Relaxed point defects in MgZn7Se8 (F-43m)

Each is one defect in a periodic cell, named by the atoms that it adds and removes. Nearby atoms may have rearranged, and its site needn't be the most stable one. Unless it was free, the lattice is the bulk crystal's, which may come from another functional.

Ge in place of one Zn atom (GeMg4Se32Zn27, charge +2), loosely relaxed in r2SCAN:
64
Lattice="0 11.4021 0 -11.4021 0 0 0 0 11.4021" pbc="T T T"
Se -4.293 1.423 1.422
Se -9.972 7.153 1.419
Se -1.459 9.936 1.447
Se -7.14 9.993 1.426
Se -9.977 1.51 1.499
Se -7.149 4.247 1.453
Se -1.379 4.244 1.458
Se -4.223 7.149 1.463
Zn -5.703 2.856 2.845
Zn -8.516 5.747 2.772
Zn -5.707 8.543 2.841
Zn -0.018 8.552 2.846
Zn -2.895 11.356 2.773
Ge -0.015 2.85 2.853
Zn -2.891 5.739 2.929
Zn -8.516 11.354 2.927
Se -7.153 1.468 4.233
Se -1.392 1.458 4.241
Se -9.977 4.203 4.191
Se -1.462 7.177 4.245
Se -4.233 9.947 4.232
Se -4.294 4.278 4.278
Se -7.142 7.116 4.269
Se -9.978 9.957 4.277
Mg -5.691 0.002 5.698
Zn -8.517 2.773 5.749
Zn -2.893 2.927 5.746
Zn -5.712 5.718 5.716
Mg -0.041 5.733 5.722
Zn -8.533 8.548 5.724
Zn -2.872 8.548 5.718
Zn -11.331 11.357 5.746
Se -9.979 1.425 7.147
Se -7.14 4.275 7.108
Se -4.281 7.127 7.13
Se -9.938 7.156 7.148
Se -1.425 9.984 7.117
Se -4.233 1.47 7.154
Se -1.459 4.254 7.167
Se -7.148 9.951 7.153
Zn -8.534 5.723 8.54
Zn -5.706 8.556 8.549
Zn -5.707 2.861 8.557
Zn -0.018 2.856 8.553
Zn -2.864 5.713 8.557
Zn -11.391 8.549 8.554
Zn -8.534 11.38 8.555
Zn -2.872 11.385 8.552
Se -1.462 1.455 9.926
Se -7.153 7.165 9.938
Se -9.938 9.954 9.948
Se -7.143 1.432 9.986
Se -4.225 4.238 9.954
Se -9.971 4.283 9.95
Se -1.42 7.116 9.988
Se -4.283 9.975 9.975
Zn -2.892 2.772 11.363
Zn -8.516 2.929 11.356
Zn -11.323 5.742 11.361
Mg -5.689 5.713 11.39
Zn -2.866 8.547 11.389
Zn -8.534 8.56 11.38
Zn -5.715 11.387 11.385
Mg -0.041 11.381 11.37

Ge in place of one Zn atom (GeMg8Se64Zn55), relaxed in r2SCAN:
128
Lattice="-11.4021 0 11.4021 0 11.4021 11.4021 -11.4021 11.4021 0" pbc="T T T"
Zn -2.851 2.853 0.002
Mg -5.702 5.698 0.004
Zn -8.558 8.557 0.015
Zn -2.849 0.012 2.845
Zn -0.007 2.851 2.847
Zn -5.703 2.854 2.853
Zn -8.551 5.703 2.853
Zn -2.856 5.702 2.855
Zn -5.704 8.549 2.854
Zn -11.402 8.554 2.854
Zn -8.553 11.401 2.854
Se -4.28 4.274 4.28
Se -7.128 7.121 4.28
Se -9.973 9.972 4.278
Se -12.829 12.831 4.276
Zn -8.552 2.852 5.703
Zn -2.854 2.854 5.701
Zn -5.704 5.702 5.702
Mg -0.003 5.698 5.702
Zn -2.855 8.549 5.702
Zn -14.217 8.597 5.69
Zn -8.552 8.55 5.702
Mg -17.106 11.4 5.705
Zn -11.4 11.405 5.692
Mg -5.7 11.396 5.701
Zn -8.597 14.209 5.692
Se -7.129 4.274 7.128
Se -4.28 7.122 7.127
Se -12.809 9.993 7.132
Se -10.001 12.801 7.132
Se -9.943 7.154 7.157
Se -7.159 9.938 7.157
Se -15.649 12.862 7.158
Se -12.864 15.644 7.16
Zn -2.854 5.704 8.549
Zn -11.392 8.557 8.547
Zn -14.248 11.415 8.547
Zn -8.546 11.403 8.545
Zn -11.404 14.256 8.549
Zn -8.568 0.012 8.566
Zn -5.705 2.852 8.551
Zn -14.235 5.711 8.573
Zn -8.553 5.702 8.552
Zn -17.12 8.598 8.599
Zn -5.704 8.55 8.55
Zn -0.017 8.559 8.557
Zn -2.857 11.404 8.55
Zn -5.695 14.211 8.594
Zn -8.599 17.117 8.598
Se -7.157 7.153 9.942
Se -9.939 9.943 9.941
Se -12.854 12.856 9.943
Se -15.646 15.642 9.941
Se -9.98 4.271 9.978
Se -12.813 7.136 9.989
Se -15.663 9.993 9.995
Se -4.279 9.974 9.971
Se -18.534 12.829 9.984
Se -7.133 12.801 10
Se -9.999 15.67 9.999
Se -12.834 18.527 9.977
Zn -8.562 2.849 11.408
Zn -11.405 5.702 11.404
Zn -14.255 8.549 11.412
Zn -8.547 8.555 11.392
Zn -2.856 8.557 11.398
Zn -17.104 11.398 11.403
Mg -11.399 11.396 11.401
Zn -5.693 11.405 11.4
Zn -14.246 14.255 11.39
Zn -8.549 14.257 11.403
Mg -17.105 17.096 11.403
Zn -11.399 17.111 11.398
Mg -11.409 22.797 11.409
Se -12.835 4.274 12.832
Se -9.988 7.135 12.815
Se -18.53 9.972 12.838
Se -7.131 9.991 12.812
Se -15.662 12.8 12.802
Se -4.278 12.833 12.828
Se -12.801 15.667 12.802
Se -9.978 18.526 12.835
Se -15.65 7.154 12.868
Se -12.857 9.939 12.858
Se -21.354 12.851 12.869
Se -9.941 12.857 12.855
Se -18.566 15.639 12.866
Se -7.16 15.644 12.864
Se -15.643 18.564 12.852
Se -12.866 21.34 12.865
Zn -8.575 5.706 14.234
Zn -5.69 8.592 14.219
Zn -8.547 11.415 14.249
Zn -17.1 14.211 14.211
Zn -11.39 14.255 14.245
Zn -14.203 17.115 14.2
Zn -11.412 8.548 14.256
Zn -14.253 11.391 14.252
Se -15.534 15.553 15.524
Se -15.648 9.935 15.647
Se -18.559 12.858 15.648
Se -7.158 12.862 15.649
Se -21.349 15.642 15.645
Se -9.941 15.643 15.646
Se -18.614 18.638 15.599
Se -12.855 18.563 15.644
Se -15.638 21.361 15.637
Se -12.868 7.153 15.65
Se -9.992 9.99 15.664
Se -12.803 12.801 15.662
Zn -8.596 8.594 17.119
Zn -11.404 11.399 17.103
Zn -14.218 14.217 17.092
Ge -17.103 17.055 17.115
Mg -11.403 17.096 17.105
Se -12.84 9.973 18.529
Se -9.986 12.83 18.533
Se -15.649 12.862 18.556
Se -12.87 15.642 18.562
Se -21.36 18.563 18.57
Se -15.59 18.656 18.623
Se -18.576 21.359 18.576
Se -18.683 15.54 18.677
Zn -11.413 14.252 19.96
Se -15.648 15.646 21.345
Se -12.87 12.852 21.353
Se -18.569 18.561 21.359
Se -21.355 21.338 21.355

Ge in place of one Zn atom (GeMg8Se64Zn55, charge +1, atomic moments summing to 0.7 μB), relaxed in r2SCAN:
128
Lattice="-11.4021 0 11.4021 0 11.4021 11.4021 -11.4021 11.4021 0" pbc="T T T"
Zn -2.839 2.838 0.012
Mg -5.699 5.699 0.017
Zn -8.563 8.562 0.012
Zn -2.844 0.007 2.845
Zn -0.013 2.837 2.839
Zn -11.397 8.558 2.845
Zn -8.564 11.391 2.84
Zn -5.701 2.855 2.855
Zn -8.549 5.704 2.854
Zn -2.855 5.703 2.855
Zn -5.702 8.55 2.854
Se -4.275 4.275 4.276
Se -7.126 7.126 4.276
Se -9.976 9.971 4.277
Se -12.831 12.826 4.278
Mg -5.701 0.015 5.702
Zn -8.548 2.855 5.702
Zn -2.855 2.855 5.701
Mg -11.385 5.698 5.703
Zn -5.702 5.702 5.701
Mg -0.016 5.699 5.7
Zn -8.549 8.55 5.701
Zn -2.854 8.549 5.701
Zn -14.212 8.592 5.667
Zn -11.402 11.402 5.693
Mg -5.7 11.384 5.701
Zn -8.595 14.209 5.661
Se -7.127 4.274 7.127
Se -4.276 7.126 7.126
Se -12.823 9.98 7.134
Se -9.981 12.822 7.132
Se -9.941 7.159 7.16
Se -7.16 9.94 7.161
Se -15.645 12.863 7.16
Se -12.864 15.644 7.16
Zn -5.702 2.855 8.548
Zn -8.548 5.702 8.548
Zn -2.854 5.703 8.548
Zn -5.701 8.549 8.549
Zn -11.391 8.552 8.549
Zn -8.548 11.395 8.549
Zn -11.412 14.257 8.55
Zn -8.563 0.011 8.562
Zn -11.393 2.84 8.563
Zn -14.209 5.663 8.597
Zn -17.145 8.6 8.601
Zn -0.013 8.562 8.562
Zn -14.254 11.416 8.55
Zn -2.841 11.392 8.563
Zn -5.662 14.212 8.593
Zn -8.597 17.145 8.596
Se -7.159 7.159 9.942
Se -9.942 9.945 9.943
Se -12.858 12.86 9.945
Se -15.644 15.643 9.94
Se -9.974 4.275 9.974
Se -12.821 7.132 9.984
Se -15.671 9.983 9.984
Se -4.277 9.972 9.976
Se -18.528 12.828 9.975
Se -7.13 12.823 9.982
Se -9.981 15.672 9.982
Se -12.831 18.526 9.976
Zn -8.564 2.839 11.391
Zn -11.402 5.69 11.403
Mg -5.702 5.698 11.386
Zn -14.255 8.552 11.414
Zn -8.548 8.552 11.391
Zn -2.845 8.559 11.396
Zn -17.114 11.403 11.404
Mg -11.401 11.401 11.402
Zn -5.691 11.403 11.403
Zn -14.253 14.257 11.392
Zn -8.55 14.258 11.412
Zn -11.403 17.112 11.403
Mg -11.404 22.797 11.404
Se -12.831 4.275 12.831
Se -9.982 7.132 12.822
Se -18.528 9.972 12.831
Se -7.132 9.98 12.825
Se -15.672 12.821 12.821
Se -4.277 12.827 12.832
Se -18.564 15.641 12.848
Se -12.823 15.671 12.823
Se -9.976 18.526 12.832
Se -15.644 7.16 12.864
Se -12.86 9.945 12.861
Se -21.349 12.856 12.858
Se -9.944 12.86 12.859
Se -7.16 15.644 12.864
Se -15.649 18.558 12.851
Se -12.863 21.342 12.864
Zn -8.596 5.661 14.208
Zn -5.666 8.591 14.214
Zn -17.143 14.207 14.208
Zn -14.211 17.139 14.21
Zn -11.414 8.552 14.255
Zn -14.255 11.394 14.255
Zn -8.549 11.417 14.254
Zn -11.392 14.257 14.253
Se -12.863 7.16 15.645
Se -15.643 9.94 15.643
Se -18.562 12.845 15.645
Se -7.159 12.863 15.646
Se -21.359 15.641 15.642
Se -15.621 15.617 15.618
Se -9.94 15.643 15.644
Se -18.584 18.579 15.631
Se -12.851 18.557 15.649
Se -15.647 21.353 15.647
Se -9.982 9.983 15.671
Se -12.821 12.821 15.672
Zn -8.599 8.598 17.144
Zn -11.403 11.403 17.114
Zn -14.209 14.209 17.142
Ge -17.1 17.1 17.103
Se -12.831 9.973 18.528
Se -9.975 12.829 18.528
Se -15.645 12.847 18.562
Se -18.586 15.626 18.583
Se -12.85 15.642 18.564
Se -21.36 18.561 18.561
Se -15.628 18.584 18.587
Se -18.564 21.357 18.564
Se -12.858 12.856 21.349
Se -21.346 21.344 21.347
Se -15.642 15.642 21.359
Se -18.561 18.56 21.361

Ge in place of one Zn atom (GeMg4Se32Zn27, charge +2), relaxed in HSE06:
64
Lattice="0 11.4021 0 -11.4021 0 0 0 0 11.4021" pbc="T T T"
Zn -2.846 2.841 0.001
Zn -0.003 5.702 -0.001
Zn -8.561 8.556 0.001
Zn -5.7 11.399 -0.001
Se -4.275 1.438 1.433
Se -7.151 4.25 1.435
Se -1.438 4.275 1.433
Se -9.963 7.127 1.433
Se -4.245 7.157 1.439
Se -1.452 9.95 1.447
Se -7.127 9.964 1.433
Se -9.945 1.457 1.454
Zn -2.842 0.001 2.838
Zn -5.766 2.811 2.807
Zn -0.005 2.841 2.841
Zn -8.591 5.635 2.807
Zn -2.815 5.762 2.81
Zn -11.4 8.56 2.838
Zn -5.64 8.587 2.81
Zn -8.561 11.396 2.841
Se -7.156 1.445 4.243
Se -9.957 4.245 4.243
Se -1.444 7.157 4.24
Se -4.245 9.958 4.24
Se -1.437 1.438 4.271
Se -4.313 4.32 4.308
Se -7.082 7.088 4.309
Se -9.964 9.965 4.271
Zn -8.595 2.807 5.639
Zn -2.815 8.587 5.636
Mg -5.697 0.001 5.692
Mg -11.4 5.705 5.692
Ge -5.707 5.694 5.697
Zn -0.003 11.399 5.697
Zn -2.812 2.811 5.762
Zn -8.591 8.59 5.761
Se -9.967 1.434 7.124
Se -7.091 4.311 7.086
Se -1.44 4.25 7.147
Se -4.317 7.085 7.074
Se -7.151 9.961 7.146
Se -1.439 9.963 7.122
Se -4.248 1.445 7.151
Se -9.957 7.153 7.15
Zn -5.643 2.807 8.59
Zn -0.001 2.841 8.556
Zn -2.812 5.636 8.586
Zn -8.595 5.759 8.59
Zn -5.766 8.59 8.586
Zn -0.005 8.556 8.557
Zn -8.56 11.4 8.555
Zn -2.846 11.397 8.557
Se -1.459 1.457 9.94
Se -9.945 9.943 9.94
Se -7.129 1.434 9.963
Se -4.248 4.246 9.952
Se -9.968 4.273 9.963
Se -1.437 7.126 9.958
Se -7.156 7.153 9.951
Se -4.275 9.964 9.959
Mg -11.399 0.003 11.393
Zn -8.56 2.841 11.398
Mg -5.697 5.705 11.395
Zn -2.842 8.56 11.396

Ge in place of one Zn atom (GeMg4Se32Zn27, charge +1, atomic moments summing to 0.7 μB), relaxed in HSE06:
64
Lattice="0 11.4021 0 -11.4021 0 0 0 0 11.4021" pbc="T T T"
Zn -2.844 8.557 -0.001
Se -4.267 1.423 1.417
Se -9.944 1.457 1.449
Se -7.151 4.25 1.441
Se -1.42 4.273 1.417
Se -9.978 7.134 1.417
Se -4.244 7.157 1.447
Se -7.128 9.981 1.417
Se -1.45 9.951 1.447
Zn -5.732 2.813 2.808
Zn -0.001 2.843 2.841
Zn -8.588 5.669 2.808
Zn -2.82 5.726 2.816
Zn -5.676 8.582 2.816
Zn -0.002 8.557 2.841
Zn -8.558 11.401 2.841
Zn -2.844 11.399 2.841
Se -7.155 1.451 4.239
Se -9.95 4.246 4.239
Se -4.232 4.221 4.227
Se -7.18 7.17 4.227
Se -1.452 7.157 4.24
Se -4.244 9.949 4.24
Se -1.42 1.423 4.265
Se -9.978 9.981 4.265
Zn -11.4 0.001 5.696
Mg -5.696 0.002 5.691
Zn -8.581 2.819 5.665
Zn -2.812 2.813 5.728
Mg -11.399 5.705 5.691
Ge -5.685 5.716 5.682
Zn -8.588 8.589 5.728
Zn -2.819 8.582 5.673
Se -9.973 1.428 7.125
Se -7.147 4.254 7.143
Se -1.445 4.25 7.147
Se -7.151 9.955 7.147
Se -1.419 9.981 7.125
Se -4.243 1.45 7.151
Se -9.951 7.157 7.15
Se -4.23 7.171 7.178
Zn -8.554 -0.001 8.552
Zn -5.668 2.819 8.578
Zn 0 2.847 8.552
Zn -8.582 5.733 8.578
Zn -2.811 5.67 8.585
Zn -5.731 8.59 8.585
Zn 0 8.557 8.554
Zn -2.845 11.401 8.554
Se -1.453 1.458 9.94
Se -4.242 4.246 9.947
Se -7.155 7.158 9.947
Se -9.943 9.948 9.94
Se -7.128 1.428 9.97
Se -9.973 4.273 9.97
Se -1.42 7.134 9.975
Se -4.268 9.981 9.975
Mg -11.398 0.003 11.393
Zn -5.698 0.001 11.398
Zn -8.555 2.846 11.399
Zn -2.844 2.844 11.4
Zn -11.4 5.703 11.398
Mg -5.696 5.705 11.394
Zn -8.557 8.557 11.4

Ge in place of one Zn atom (GeMg4Se32Zn27), loosely relaxed in HSE06:
64
Lattice="0 11.4021 0 -11.4021 0 0 0 0 11.4021" pbc="T T T"
Zn -2.844 2.849 0
Zn -8.555 8.56 -0.001
Zn -2.854 8.55 0.01
Se -4.264 1.407 1.402
Se -9.941 1.464 1.442
Se -7.152 4.252 1.449
Se -1.399 4.277 1.398
Se -9.998 7.141 1.4
Se -7.127 10.005 1.398
Se -4.249 7.154 1.466
Se -1.453 9.952 1.451
Zn -8.555 0.002 2.843
Zn -5.71 2.808 2.808
Zn -0.001 2.849 2.844
Zn -8.598 5.694 2.806
Zn -2.828 5.685 2.827
Zn -5.72 8.576 2.826
Zn -0.01 8.55 2.853
Zn -2.855 11.393 2.853
Se -7.154 1.452 4.24
Se -4.157 4.113 4.157
Se -9.952 4.249 4.24
Se -7.294 7.249 4.152
Se -1.466 7.155 4.248
Se -4.249 9.937 4.249
Se -1.403 1.407 4.263
Se -9.997 10.002 4.262
Ge -5.61 5.798 5.605
Zn -11.389 0.016 5.697
Mg -5.695 0.003 5.694
Zn -2.808 2.807 5.709
Zn -8.547 2.856 5.687
Mg -11.4 5.709 5.694
Zn -8.597 8.596 5.708
Zn -2.828 8.576 5.718
Se -9.962 1.441 7.117
Se -7.124 4.28 7.123
Se -1.399 10.005 7.125
Se -4.241 1.452 7.153
Se -1.45 4.252 7.151
Se -9.952 7.163 7.153
Se -7.152 9.953 7.15
Se -4.155 7.246 7.291
Zn -8.545 0.011 8.545
Zn -11.392 2.858 8.545
Zn -5.688 2.856 8.547
Zn -8.547 5.716 8.547
Zn -2.844 0.001 8.554
Zn -2.807 5.693 8.597
Zn -5.709 8.595 8.595
Zn -0.001 8.559 8.554
Se -1.443 1.464 9.939
Se -9.94 9.96 9.939
Se -7.118 1.441 9.962
Se -4.241 4.249 9.951
Se -9.962 4.285 9.962
Se -1.402 7.14 9.996
Se -7.154 7.163 9.95
Se -4.264 10.002 9.996
Mg -11.399 0.005 11.398
Zn -5.698 0.015 11.388
Zn -8.546 2.858 11.392
Zn -11.389 5.706 11.388
Mg -5.695 5.708 11.4
